Relaxed point defects in Mg3ZnTe4 (P-43m)

Each is one defect in a periodic cell, named by the atoms that it adds and removes. Nearby atoms may have rearranged, and its site needn't be the most stable one. Unless it was free, the lattice is the bulk crystal's, which may come from another functional.

Cu in place of one Mg atom (CuMg17Te24Zn6, charge -1), relaxed in r2SCAN+rVV10:
48
Lattice="-6.3521 -6.3521 6.3521 -6.3521 6.3521 6.3521 -6.3521 0 -12.7042" pbc="T T T"
Te -7.887 -1.529 -11.163
Mg -9.482 0.041 -9.489
Te -7.808 1.651 -7.995
Te -11.155 -1.527 -7.892
Zn -6.412 0.065 -6.416
Mg -9.482 3.149 -6.388
Zn -12.641 -6.298 -6.29
Mg -9.574 -3.208 -6.313
Zn -12.73 -0.058 -6.284
Te -7.897 -1.522 -4.835
Te -11.148 1.545 -4.819
Te -4.816 1.544 -4.82
Te -11.25 -4.707 -4.708
Te -14.152 -1.634 -4.714
Cu -12.705 -3.171 -3.179
Mg -15.823 -0.047 -3.193
Mg -9.578 -0.049 -3.157
Mg -3.174 0.018 -3.179
Mg -12.701 3.169 -3.175
Mg -6.361 3.177 -3.183
Te -11.252 -1.639 -1.642
Te -4.81 -1.547 -1.551
Te -17.506 -1.523 -1.521
Te -14.248 1.539 -1.525
Te -7.904 1.526 -1.546
Te -11.168 4.823 -1.539
Zn -12.673 -0.072 -0.063
Mg -9.579 -3.147 -0.05
Zn -6.346 0.005 0
Mg -9.535 3.178 -0.004
Te -7.897 -1.551 1.526
Te -14.255 -1.528 1.547
Te -11.17 1.52 1.522
Te -4.806 1.543 1.544
Te -7.886 4.807 1.548
Mg -15.926 0.041 3.143
Mg -12.717 3.175 3.148
Mg -6.344 -3.176 3.184
Mg -9.524 0.001 3.173
Mg -6.338 3.176 3.204
Te -7.886 -4.813 4.822
Te -11.148 -1.555 4.819
Te -14.244 1.54 4.811
Te -7.885 1.52 4.831
Zn -12.693 -0.001 6.344
Mg -9.473 -3.149 6.402
Mg -9.519 3.175 6.359
Te -11.149 1.524 7.901

Cu in place of one Mg atom (CuMg17Te24Zn6, charge +1, atomic moments summing to 1.3 μB), relaxed in r2SCAN+rVV10:
48
Lattice="-6.3521 -6.3521 6.3521 -6.3521 6.3521 6.3521 -6.3521 0 -12.7042" pbc="T T T"
Te -7.879 -1.526 -11.168
Mg -9.46 0.086 -9.571
Te -7.777 1.697 -7.935
Te -11.164 4.807 -7.866
Mg -9.538 -3.164 -6.38
Zn -12.642 -0.038 -6.36
Zn -6.317 0.039 -6.359
Mg -9.518 3.2 -6.316
Te -7.896 -1.517 -4.855
Te -11.296 -4.69 -4.791
Te -11.156 1.523 -4.805
Te -4.838 1.569 -4.788
Te -14.085 -1.664 -4.74
Cu -12.649 -3.214 -3.179
Mg -15.829 -0.072 -3.154
Mg -9.578 -0.073 -3.182
Mg -3.173 0.007 -3.186
Mg -12.707 3.174 -3.174
Mg -6.398 3.176 -3.129
Te -11.348 -1.647 -1.576
Te -4.799 -1.543 -1.552
Te -14.25 1.529 -1.533
Te -7.948 1.484 -1.539
Te -11.178 4.832 -1.544
Mg -9.545 -3.188 -0.001
Zn -12.755 -0.014 0.033
Zn -6.34 -0.009 -0.016
Mg -9.53 3.18 0
Te -7.896 -1.539 1.516
Te -11.163 1.514 1.521
Te -4.826 1.555 1.534
Te -7.89 4.808 1.543
Te -14.294 -1.496 1.607
Mg -6.312 -3.172 3.129
Mg -12.693 3.185 3.145
Mg -9.529 -0.015 3.178
Mg -15.94 0.09 3.209
Mg -6.368 3.163 3.203
Te -7.869 -4.789 4.779
Te -11.15 -1.555 4.835
Te -4.756 -1.5 4.756
Te -14.227 1.566 4.816
Te -7.889 1.489 4.853
Zn -6.377 -6.34 6.326
Mg -9.499 -3.204 6.358
Zn -12.693 -0.008 6.355
Mg -9.528 3.169 6.355
Te -11.111 1.484 7.901

Cu in place of one Mg atom (CuMg17Te24Zn6, charge +3, atomic moments summing to 1.3 μB), loosely relaxed in r2SCAN+rVV10:
48
Lattice="-6.3521 -6.3521 6.3521 -6.3521 6.3521 6.3521 -6.3521 0 -12.7042" pbc="T T T"
Te -7.918 -1.564 -11.097
Te -7.856 1.569 -7.897
Mg -9.513 -2.958 -6.367
Zn -6.269 0.062 -6.382
Mg -9.568 3.161 -6.335
Te -7.708 -1.532 -4.854
Te -14.212 -1.535 -4.788
Te -11.199 1.511 -4.819
Te -4.837 1.615 -4.82
Te -11.003 -4.189 -4.189
Mg -9.442 -0.009 -3.365
Cu -13.232 -3.146 -3.168
Mg -3.183 0.048 -3.227
Mg -12.663 3.169 -3.151
Mg -15.898 0.001 -3.142
Mg -6.385 3.174 -3.119
Te -10.969 -2.194 -2.202
Te -7.954 1.474 -1.575
Te -4.74 -1.485 -1.529
Te -14.326 1.604 -1.503
Te -11.162 4.814 -1.52
Zn -6.367 -0.023 -0.051
Mg -9.416 -3.339 -0.01
Mg -9.489 3.183 -0.026
Zn -13.123 0.409 0.431
Te -7.912 -1.563 1.464
Te -11.075 1.49 1.521
Te -4.864 1.516 1.52
Te -7.901 4.814 1.544
Te -14.344 -1.524 1.604
Mg -6.33 -3.163 3.107
Mg -9.502 -0.087 3.205
Mg -3.22 0.048 3.158
Mg -6.383 3.142 3.151
Mg -12.534 3.194 3.178
Mg -15.824 0.019 3.379
Te -7.885 -4.76 4.786
Te -11.136 -1.595 4.839
Te -4.871 -1.49 4.795
Te -14.032 1.521 4.817
Te -7.932 1.542 4.803
Te -4.812 4.781 4.806
Zn -6.786 5.955 5.973
Zn -6.395 0.049 6.313
Mg -9.543 -3.228 6.405
Zn -12.637 -0.089 6.404
Mg -9.552 3.156 6.365
Te -11.138 1.498 7.901

Cu in place of one Mg atom (CuMg17Te24Zn6, atomic moments summing to 0.7 μB), relaxed in r2SCAN+rVV10:
48
Lattice="-6.3521 -6.3521 6.3521 -6.3521 6.3521 6.3521 -6.3521 0 -12.7042" pbc="T T T"
Mg -9.454 0.048 -9.525
Te -7.734 1.618 -7.946
Mg -9.452 3.181 -6.372
Mg -9.61 -3.178 -6.318
Zn -12.683 0.002 -6.345
Zn -6.362 -0.003 -6.347
Zn -12.695 6.344 -6.342
Te -7.923 -1.544 -4.814
Te -4.831 1.543 -4.794
Te -11.131 1.562 -4.834
Te -11.313 -4.746 -4.736
Te -14.077 -1.593 -4.736
Cu -12.7 -3.182 -3.182
Mg -15.814 -0.04 -3.173
Mg -9.601 -0.048 -3.172
Mg -3.171 0.007 -3.176
Mg -12.703 3.162 -3.17
Mg -6.371 3.171 -3.144
Te -11.344 -1.608 -1.6
Te -4.808 -1.549 -1.55
Te -17.488 -1.541 -1.529
Te -7.924 1.494 -1.54
Te -14.278 1.561 -1.505
Te -11.17 4.796 -1.519
Mg -9.599 -3.181 -0.042
Zn -12.741 -0.005 0.009
Zn -6.339 -0.009 -0.002
Mg -9.52 3.163 0.01
Te -7.912 -1.562 1.504
Te -11.164 1.516 1.536
Te -4.798 1.544 1.545
Te -7.885 4.806 1.548
Te -14.27 -1.51 1.593
Mg -6.335 -3.177 3.155
Mg -15.955 0.041 3.191
Mg -9.525 -0.024 3.175
Mg -12.712 3.168 3.16
Mg -6.344 3.172 3.197
Te -7.872 -4.811 4.808
Te -11.136 -1.566 4.844
Te -4.792 -1.505 4.781
Te -14.252 1.541 4.815
Te -7.896 1.521 4.817
Zn -12.695 -0.01 6.348
Mg -9.452 -3.174 6.404
Mg -9.535 3.162 6.352
Te -11.137 1.499 7.9
Te -7.891 4.797 7.889

Cu in place of one Mg atom (CuMg17Te24Zn6, charge +2, atomic moments summing to 1.9 μB), relaxed in r2SCAN+rVV10:
48
Lattice="-6.3521 -6.3521 6.3521 -6.3521 6.3521 6.3521 -6.3521 0 -12.7042" pbc="T T T"
Te -7.777 1.649 -7.991
Te -11.199 4.838 -7.835
Mg -9.549 -3.152 -6.35
Zn -6.298 0.04 -6.383
Mg -9.524 3.199 -6.356
Zn -12.657 -0.026 -6.346
Te -7.875 -1.51 -4.872
Te -11.149 1.523 -4.822
Te -4.833 1.581 -4.821
Te -11.31 -4.701 -4.718
Te -14.111 -1.648 -4.72
Cu -12.707 -3.175 -3.175
Mg -9.535 -0.045 -3.203
Mg -3.185 0.024 -3.186
Mg -12.704 3.169 -3.18
Mg -15.886 -0.043 -3.143
Mg -6.382 3.169 -3.138
Te -11.33 -1.643 -1.63
Te -4.808 -1.526 -1.551
Te -11.168 4.819 -1.552
Te -14.271 1.538 -1.534
Te -7.931 1.494 -1.54
Mg -9.522 -3.205 -0.042
Zn -12.779 0.009 0.014
Zn -6.353 -0.009 -0.007
Zn -0.077 0.029 0.018
Mg -9.515 3.178 0.003
Te -7.909 -1.551 1.501
Te -11.158 1.492 1.496
Te -7.899 4.827 1.55
Te -14.273 -1.524 1.564
Te -1.551 -1.537 1.55
Te -4.868 1.556 1.57
Mg -6.343 -3.181 3.134
Mg -3.175 0.039 3.141
Mg -12.671 3.191 3.126
Mg -15.901 0.045 3.209
Mg -9.534 -0.035 3.176
Mg -6.407 3.18 3.233
Te -7.891 -4.772 4.816
Te -11.161 -1.556 4.84
Te -4.802 -1.531 4.79
Te -14.205 1.557 4.782
Te -7.909 1.482 4.866
Mg -9.555 3.168 6.349
Mg -9.555 -3.21 6.389
Zn -12.7 -0.009 6.353
Te -11.14 1.493 7.897

Sb in place of one Te atom (Mg18SbTe23Zn6, charge +1), relaxed in r2SCAN+rVV10:
48
Lattice="-6.3521 -6.3521 6.3521 -6.3521 6.3521 6.3521 -6.3521 0 -12.7042" pbc="T T T"
Te -8.167 1.614 -7.832
Te -11.201 -1.704 -7.66
Zn -6.424 0.2 -6.5
Zn -12.751 -0.029 -6.267
Mg -9.699 3.268 -6.255
Mg -9.459 -3.304 -6.169
Te -7.784 -1.51 -4.913
Te -4.754 1.515 -4.909
Te -14.282 -1.555 -4.729
Te -11.25 1.565 -4.731
Sb -11.459 -5.227 -4.371
Mg -9.481 0 -3.288
Mg -6.231 -3.072 -3.23
Mg -3.141 0.038 -3.183
Mg -12.835 3.26 -3.224
Mg -15.904 -0.012 -3.089
Mg -12.829 -3.174 -3.011
Te -11.292 5.456 -2.178
Te -11.055 -1.555 -1.618
Te -4.757 -1.492 -1.554
Te -7.813 1.504 -1.648
Te -14.215 1.545 -1.483
Zn -12.56 -0.015 -0.106
Mg -9.457 -3.169 -0.034
Zn -6.327 -0.018 0.006
Mg -9.288 3.06 0.016
Zn -0.154 -0.135 0.127
Te -14.062 -1.62 1.406
Te -11.11 1.596 1.448
Te -1.811 -1.626 1.55
Te -7.887 4.852 1.49
Te -7.848 -1.559 1.551
Te -4.858 1.518 1.586
Mg -15.295 0.213 2.937
Mg -12.574 -3.203 3.132
Mg -9.495 0.005 3.132
Mg -6.369 -3.214 3.249
Mg -6.396 3.174 3.185
Mg -3.339 -0.093 3.287
Te -11.1 -1.556 4.793
Te -7.884 1.494 4.821
Te -14.028 1.639 4.836
Te -4.926 4.839 4.843
Te -7.901 -4.836 4.89
Mg -9.63 3.058 6.295
Mg -9.538 -3.205 6.416
Zn -12.595 -0.032 6.352
Te -11.176 1.504 7.962

Sb in place of one Te atom (Mg18SbTe23Zn6, charge +3), loosely relaxed in r2SCAN+rVV10:
48
Lattice="-6.3521 -6.3521 6.3521 -6.3521 6.3521 6.3521 -6.3521 0 -12.7042" pbc="T T T"
Te -11.205 -1.611 -7.788
Te -8.059 1.436 -7.817
Zn -6.174 0.227 -6.429
Mg -9.72 3.102 -6.364
Mg -9.33 -2.825 -6.187
Te -7.556 -1.275 -4.843
Te -11.251 1.513 -4.76
Sb -10.366 -3.862 -3.643
Mg -9.341 0.146 -3.332
Mg -3.203 0.055 -3.216
Mg -12.772 3.11 -3.13
Mg -13.16 -3.073 -2.9
Te -8.072 -4.594 -2.03
Te -10.978 -1.633 -1.879
Te -4.735 -1.554 -1.565
Te -7.799 1.559 -1.568
Te -14.444 1.612 -1.46
Te -11.255 4.736 -1.496
Zn -6.268 -0.005 -0.061
Mg -9.497 3.124 -0.094
Mg -9.384 -3.056 -0.031
Zn -13.098 0.336 0.301
Te -11.006 -4.66 1.44
Te -14.279 -1.66 1.431
Te -11.064 1.412 1.435
Te -7.766 -1.523 1.517
Te -4.825 1.524 1.529
Te -7.974 4.765 1.543
Te -1.618 -1.6 1.613
Mg -12.449 3.278 2.959
Mg -12.648 -3.208 3.116
Mg -6.41 3.089 3.143
Mg -6.347 -3.204 3.211
Mg -9.436 -0.058 3.167
Mg -3.318 -0.064 3.19
Mg -15.75 -0.46 3.368
Te -7.939 -4.79 4.816
Te -11.154 -1.551 4.751
Te -7.894 1.495 4.828
Te -4.878 4.782 4.765
Zn -6.831 5.925 5.988
Mg -9.526 3.12 6.326
Mg -9.575 -3.19 6.378
Zn -6.369 -0.015 6.365
Zn -12.384 -0.417 6.7
Te -7.949 -1.525 7.897
Te -11.209 1.544 7.871
Mg -9.606 0.015 9.529

Sb in place of one Te atom (Mg18SbTe23Zn6, charge +2, atomic moments summing to 0.4 μB), loosely relaxed in r2SCAN+rVV10:
48
Lattice="-6.3521 -6.3521 6.3521 -6.3521 6.3521 6.3521 -6.3521 0 -12.7042" pbc="T T T"
Te -7.951 1.528 -7.93
Te -11.17 -1.601 -7.843
Mg -9.281 -2.992 -6.376
Zn -6.28 0.185 -6.416
Mg -9.553 3.127 -6.352
Zn -12.69 -0.036 -6.33
Te -14.214 -1.578 -4.793
Te -7.782 -1.275 -4.849
Te -11.183 1.54 -4.826
Sb -10.45 -4.197 -4.09
Mg -6.31 -2.997 -3.313
Mg -3.215 0.033 -3.178
Mg -9.512 0.096 -3.176
Mg -12.71 3.119 -3.19
Mg -6.345 3.127 -3.195
Mg -12.777 -3.04 -2.931
Te -8.403 -4.443 -2.073
Te -4.804 -1.538 -1.53
Te -11.202 -1.304 -1.481
Te -14.281 1.554 -1.548
Te -7.866 1.565 -1.518
Te -11.253 4.74 -1.472
Mg -9.625 -2.97 0.012
Zn -6.339 0.001 -0.009
Mg -9.543 3.118 0.011
Zn -12.741 0.161 0.056
Te -11.086 -4.74 1.499
Te -14.184 -1.6 1.451
Te -7.842 -1.548 1.539
Te -4.828 1.528 1.535
Te -1.603 -1.592 1.585
Te -11.16 1.556 1.619
Te -7.945 4.775 1.577
Mg -6.343 -3.195 3.189
Mg -9.473 -0.001 3.176
Mg -3.261 -0.019 3.187
Mg -6.37 3.106 3.186
Mg -15.779 -0.476 3.291
Te -7.901 -4.814 4.813
Te -11.113 -1.6 4.772
Te -7.872 1.497 4.845
Zn -6.761 5.899 5.972
Mg -9.538 3.126 6.311
Mg -9.512 -3.215 6.406
Zn -12.345 -0.44 6.703
Te -11.18 1.53 7.88
Mg -9.505 0.007 9.501
Te -11.138 -1.569 11.125

Sb in place of one Te atom (Mg36SbTe47Zn12, charge -1), relaxed in r2SCAN+rVV10:
96
Lattice="6.3521 12.7042 6.3521 6.3521 6.3521 -12.7042 -6.3521 12.7042 -6.3521" pbc="T T T"
Mg 3.127 19.077 -15.927
Te 1.535 17.496 -14.234
Te 4.806 20.58 -14.248
Mg 3.168 15.871 -12.712
Zn -0.013 19.055 -12.731
Mg 3.164 22.227 -12.734
Te 4.789 11.178 -11.164
Te 1.534 14.237 -11.175
Te -1.544 17.516 -11.174
Te 4.811 17.511 -11.173
Te 1.533 20.594 -11.178
Te 4.802 23.858 -11.174
Mg 6.372 9.491 -9.569
Mg 3.163 12.701 -9.534
Mg -0.004 15.873 -9.544
Mg 6.344 15.867 -9.537
Mg 3.172 19.055 -9.544
Mg 6.349 22.228 -9.534
Mg 3.174 25.406 -9.535
Mg 6.34 28.598 -9.541
Te 4.787 7.898 -7.883
Te 1.529 11.163 -7.895
Te 7.866 11.172 -7.886
Te -1.531 14.248 -7.918
Te 4.803 14.24 -7.891
Te 1.542 17.514 -7.907
Te 7.883 17.503 -7.904
Te 4.808 20.589 -7.897
Te 1.534 23.864 -7.9
Te 7.889 23.856 -7.894
Te 4.81 26.94 -7.897
Mg 3.16 9.523 -6.355
Zn -0.028 12.701 -6.363
Zn 6.349 12.694 -6.35
Mg 3.165 15.874 -6.357
Mg 9.526 15.872 -6.352
Zn 0.001 19.044 -6.355
Zn 6.354 19.044 -6.358
Mg 3.175 22.232 -6.354
Mg 9.553 22.217 -6.365
Zn 6.348 25.394 -6.357
Mg -3.22 15.84 -6.336
Zn -6.247 12.79 -6.245
Te 1.529 7.886 -4.818
Te -1.531 11.145 -4.814
Te 4.797 11.163 -4.811
Te 1.526 14.242 -4.819
Te 7.88 14.241 -4.81
Sb -4.785 14.281 -4.785
Te -1.536 17.521 -4.842
Te 4.804 17.511 -4.818
Te 11.153 17.499 -4.835
Te 1.541 20.593 -4.824
Te 7.892 20.587 -4.822
Te 4.806 23.865 -4.813
Mg 3.168 6.35 -3.188
Mg -0.008 9.518 -3.183
Mg 6.346 9.521 -3.187
Mg 3.16 12.703 -3.18
Mg -0.033 15.873 -3.189
Mg 6.35 15.88 -3.175
Mg -3.186 19.024 -3.188
Mg 9.551 19.044 -3.191
Mg 3.169 19.054 -3.178
Mg 0 22.224 -3.177
Mg 6.351 22.223 -3.182
Mg 3.161 25.395 -3.156
Te 1.538 4.825 -1.565
Te 1.528 17.506 -1.553
Te -1.555 20.58 -1.555
Te 1.517 23.853 -1.552
Te -1.545 7.88 -1.544
Te 4.813 7.887 -1.548
Te 1.531 11.159 -1.541
Te 4.806 14.237 -1.544
Te 7.891 17.516 -1.547
Te 4.805 20.589 -1.543
Zn -0.006 6.325 -0.005
Mg 3.167 9.517 -0.008
Zn -0.015 12.717 -0.014
Zn 6.345 12.692 0.002
Mg 3.167 15.877 -0.004
Mg 9.523 15.873 -0.002
Zn -0.009 19.049 -0.009
Zn 6.345 19.045 -0.006
Mg 3.164 22.249 -0.012
Te 1.535 7.881 1.534
Te 4.801 11.152 1.532
Te 1.534 14.238 1.535
Te 7.883 14.236 1.538
Te 4.809 17.504 1.534
Te 1.531 20.59 1.529
Mg 3.176 12.709 3.177
Mg 6.337 15.864 3.198
Mg 3.168 19.051 3.168
Te 4.807 14.215 4.806

Sb in place of one Te atom (Mg36SbTe47Zn12, atomic moments summing to 0.5 μB), relaxed in r2SCAN+rVV10:
96
Lattice="6.3521 12.7042 6.3521 6.3521 6.3521 -12.7042 -6.3521 12.7042 -6.3521" pbc="T T T"
Sb 1.382 20.605 -17.504
Mg 3.174 12.706 -15.876
Te 1.553 17.61 -14.333
Te 4.819 14.226 -14.233
Te 4.803 26.933 -14.244
Mg 3.161 15.923 -12.767
Zn 6.348 12.671 -12.687
Zn -0.009 19.053 -12.711
Mg 3.169 22.246 -12.694
Zn 6.357 25.418 -12.692
Te 4.767 11.178 -11.159
Te 7.887 14.227 -11.163
Te 1.535 14.28 -11.207
Te -1.536 17.505 -11.163
Te 4.798 17.516 -11.181
Te 1.534 20.589 -11.17
Te 7.887 20.598 -11.163
Te 4.814 23.878 -11.155
Mg 6.345 28.609 -9.552
Mg 6.284 9.558 -9.47
Mg 3.153 12.732 -9.543
Mg 9.514 12.686 -9.517
Mg 0.009 15.877 -9.537
Mg 6.332 15.868 -9.544
Mg 9.507 19.036 -9.543
Mg 3.176 19.057 -9.533
Mg -0.009 22.215 -9.523
Mg 6.353 22.235 -9.523
Mg 3.174 25.416 -9.52
Te 4.762 7.875 -7.861
Te 1.565 11.145 -7.901
Te 7.872 11.177 -7.863
Te -1.505 14.201 -7.916
Te 4.804 14.237 -7.893
Te 1.545 17.507 -7.897
Te 7.869 17.501 -7.905
Te 4.81 20.594 -7.894
Te 11.113 20.58 -7.916
Te 1.534 23.861 -7.893
Te 7.882 23.879 -7.887
Te 4.817 26.973 -7.899
Zn 0.038 12.681 -6.364
Mg 3.183 15.88 -6.351
Mg 9.503 15.863 -6.364
Zn 0.015 19.048 -6.357
Zn 6.345 19.047 -6.359
Zn 12.685 19.07 -6.354
Mg 3.18 22.234 -6.352
Mg 9.514 22.225 -6.357
Zn 6.339 25.421 -6.361
Mg 3.153 9.506 -6.31
Zn 6.333 12.705 -6.333
Mg -3.045 15.782 -6.268
Te 1.537 7.842 -4.764
Te -1.511 11.15 -4.836
Te 4.802 11.152 -4.8
Te 1.548 14.234 -4.811
Te 7.879 14.241 -4.801
Te -1.5 17.521 -4.781
Te 4.811 17.517 -4.807
Te 11.128 17.501 -4.835
Te 1.545 20.592 -4.818
Te 7.877 20.587 -4.816
Te 4.814 23.874 -4.815
Mg -0.001 9.511 -3.166
Mg 3.181 12.698 -3.163
Mg -3.054 12.793 -3.244
Mg 0.054 15.894 -3.154
Mg 6.346 15.878 -3.168
Mg 9.513 19.041 -3.185
Mg 3.189 19.069 -3.171
Mg -0.013 22.214 -3.185
Mg 6.349 22.228 -3.178
Mg 3.155 25.379 -3.169
Mg 3.162 6.282 -3.124
Te 1.508 23.853 -1.555
Te 4.804 7.867 -1.534
Te 1.534 11.156 -1.539
Te 4.813 14.238 -1.527
Te -1.503 14.277 -1.516
Te 1.571 17.538 -1.512
Te 7.883 17.512 -1.531
Te 4.82 20.601 -1.524
Te 1.563 4.706 -1.438
Mg 3.168 9.511 -0.002
Zn 0.011 12.695 0.01
Zn 6.351 12.689 0.008
Mg 3.191 15.88 0.022
Mg 9.521 15.875 0.007
Zn 6.347 19.043 0.014
Mg 3.159 22.248 -0.019
Te 4.8 11.148 1.531
Te 7.89 14.234 1.547
Te 1.547 20.61 1.544
Te 4.827 17.51 1.571
Mg 6.349 15.851 3.205

Na in place of one Mg atom (Mg17NaTe24Zn6, charge +1), loosely relaxed in r2SCAN+rVV10:
48
Lattice="-6.3521 -6.3521 6.3521 -6.3521 6.3521 6.3521 -6.3521 0 -12.7042" pbc="T T T"
Te -7.917 -1.559 -11.081
Te -11.145 4.787 -7.885
Te -8.098 1.294 -7.624
Zn -6.2 0.029 -6.358
Mg -9.462 -2.906 -6.287
Mg -9.648 3.073 -6.268
Te -7.584 -1.563 -4.815
Te -11.252 1.47 -4.714
Te -10.861 -4.181 -4.195
Mg -9.368 -0.072 -3.373
Mg -3.198 0.027 -3.244
Mg -6.373 3.156 -3.215
Na -13.483 -3.193 -3.136
Mg -12.678 3.179 -3.106
Te -10.84 -2.157 -2.171
Te -7.904 1.484 -1.6
Te -11.095 4.844 -1.584
Te -4.735 -1.498 -1.518
Te -14.372 1.633 -1.499
Mg -9.334 -3.288 -0.085
Mg -9.476 3.186 -0.079
Zn -6.334 0.005 -0.031
Zn -13.118 0.407 0.382
Te -11.099 -4.713 1.483
Te -14.332 -1.55 1.53
Te -7.911 -1.512 1.479
Te -11.075 1.506 1.487
Te -4.799 1.516 1.535
Te -7.891 4.807 1.526
Mg -6.411 -3.158 3.137
Mg -6.335 3.175 3.112
Mg -9.511 -0.049 3.202
Mg -12.536 3.141 3.236
Mg -3.273 -0.037 3.251
Mg -15.736 0.07 3.313
Te -7.914 1.619 4.742
Te -7.933 -4.796 4.793
Te -11.176 -1.604 4.756
Te -4.932 -1.57 4.84
Te -13.976 1.453 4.869
Zn -6.772 5.959 5.988
Zn -6.415 0.083 6.291
Mg -9.569 -3.164 6.356
Zn -12.569 -0.107 6.423
Mg -9.534 3.155 6.38
Te -8.091 -1.318 7.707
Te -11.196 1.58 7.923
Mg -9.583 0.055 9.513

Na in place of one Mg atom (Mg17NaTe24Zn6, charge +2, atomic moments summing to 0.6 μB), loosely relaxed in r2SCAN+rVV10:
48
Lattice="-6.3521 -6.3521 6.3521 -6.3521 6.3521 6.3521 -6.3521 0 -12.7042" pbc="T T T"
Te -7.907 -1.565 -11.085
Te -11.141 4.777 -7.877
Te -8.138 1.239 -7.569
Mg -9.47 -2.938 -6.266
Zn -6.144 0.023 -6.34
Mg -9.652 3.12 -6.225
Te -7.611 -1.547 -4.811
Te -11.249 1.45 -4.717
Te -10.926 -4.181 -4.194
Mg -9.386 -0.08 -3.326
Mg -3.181 0.034 -3.24
Mg -6.351 3.15 -3.189
Na -13.582 -3.181 -3.139
Mg -12.666 3.184 -3.109
Te -10.904 -2.169 -2.169
Te -7.902 1.49 -1.594
Te -11.088 4.843 -1.584
Te -4.731 -1.485 -1.526
Te -14.342 1.639 -1.487
Mg -9.335 -3.284 -0.104
Mg -9.467 3.19 -0.072
Zn -6.342 -0.003 -0.038
Zn -13.1 0.4 0.392
Te -11.087 -4.704 1.489
Te -7.9 -1.527 1.469
Te -11.059 1.502 1.482
Te -4.809 1.51 1.535
Te -7.886 4.811 1.529
Te -14.306 -1.549 1.554
Mg -6.378 -3.157 3.109
Mg -6.334 3.18 3.109
Mg -9.498 -0.059 3.181
Mg -3.285 -0.063 3.204
Mg -12.51 3.145 3.217
Mg -15.75 0.083 3.302
Te -7.917 1.616 4.735
Te -7.885 -4.79 4.783
Te -11.147 -1.592 4.779
Te -13.978 1.467 4.841
Te -4.915 -1.571 4.854
Zn -6.761 5.963 5.996
Mg -9.571 -3.237 6.328
Zn -6.389 0.103 6.261
Zn -12.597 -0.103 6.404
Mg -9.534 3.167 6.365
Te -8.161 -1.253 7.649
Te -11.173 1.559 7.896
Mg -9.6 0.091 9.584

Na in place of one Mg atom (Mg35NaTe48Zn12, charge -1), relaxed in r2SCAN+rVV10:
96
Lattice="6.3521 12.7042 6.3521 6.3521 6.3521 -12.7042 -6.3521 12.7042 -6.3521" pbc="T T T"
Mg 3.174 12.71 -15.878
Mg 0.005 15.894 -15.881
Te 1.545 17.515 -14.236
Te 4.796 20.59 -14.239
Mg 3.186 9.554 -12.713
Zn 0.004 12.708 -12.71
Zn 6.323 12.719 -12.726
Mg -3.174 15.883 -12.698
Mg 3.178 15.875 -12.71
Zn -0.026 19.037 -12.692
Zn 6.34 19.054 -12.708
Mg 3.168 22.259 -12.698
Zn 6.348 25.414 -12.703
Te 4.749 11.25 -11.256
Te 1.53 14.257 -11.173
Te 4.817 17.506 -11.159
Te 1.546 20.584 -11.164
Te 7.889 20.585 -11.163
Te -1.542 17.486 -11.131
Te 4.829 23.873 -11.149
Mg 3.187 12.707 -9.559
Mg 3.189 6.341 -9.501
Mg 0.025 9.525 -9.529
Na 6.355 9.538 -9.533
Mg -3.164 12.7 -9.529
Mg 9.521 12.708 -9.499
Mg 0.01 15.87 -9.52
Mg 6.355 15.855 -9.528
Mg 3.178 19.052 -9.529
Mg 0.005 22.23 -9.545
Mg 6.352 22.227 -9.528
Mg 3.181 25.414 -9.53
Te 1.562 11.161 -7.894
Te -1.517 14.232 -7.905
Te 4.812 14.24 -7.88
Te 1.545 17.514 -7.885
Te 7.889 17.504 -7.894
Te 4.817 20.587 -7.888
Te 1.544 23.867 -7.894
Te 7.876 23.871 -7.912
Te 4.813 26.955 -7.893
Te 4.759 7.805 -7.816
Te 7.957 11.252 -7.803
Mg -3.167 9.53 -6.357
Mg 3.191 9.492 -6.352
Zn -6.312 12.681 -6.37
Zn 0.01 12.693 -6.364
Mg -3.183 15.843 -6.357
Zn -0.01 19.044 -6.353
Mg 3.183 22.232 -6.353
Zn 0.004 6.35 -6.342
Zn 6.386 12.72 -6.329
Mg 3.179 15.873 -6.349
Mg 9.534 15.875 -6.344
Zn 6.365 19.055 -6.344
Te -4.751 14.156 -4.894
Te 1.533 7.884 -4.795
Te -1.516 11.154 -4.827
Te 4.811 11.17 -4.812
Te 1.533 14.246 -4.806
Te 7.891 14.283 -4.769
Te -1.556 17.516 -4.816
Te 4.808 17.521 -4.808
Te 11.17 17.516 -4.823
Te 1.546 20.584 -4.826
Te 7.91 20.59 -4.815
Te 4.824 23.863 -4.815
Mg 0.004 3.171 -3.158
Mg 3.175 6.341 -3.175
Mg 0.011 9.538 -3.188
Mg -3.181 12.693 -3.207
Mg 3.174 12.698 -3.18
Mg -0.022 15.878 -3.174
Mg 6.335 15.891 -3.151
Mg 3.176 19.058 -3.169
Mg 0.009 22.222 -3.198
Te -1.542 7.926 -1.576
Te 1.557 23.833 -1.581
Te 1.542 4.814 -1.536
Te 4.818 7.894 -1.546
Te 1.541 11.168 -1.536
Te 4.799 14.239 -1.53
Te 1.535 17.514 -1.539
Te 7.876 17.505 -1.525
Te -1.519 20.616 -1.544
Te 4.823 20.594 -1.542
Mg 3.176 9.523 -0.002
Zn 6.357 12.704 -0.001
Mg 3.171 15.882 0.011
Te 1.545 7.888 1.528
Te 4.816 11.164 1.53
Te 7.894 14.24 1.542
Te 4.813 17.512 1.55
Te 1.543 20.602 1.533
Mg 3.18 12.698 3.182
Te 4.815 14.229 4.813
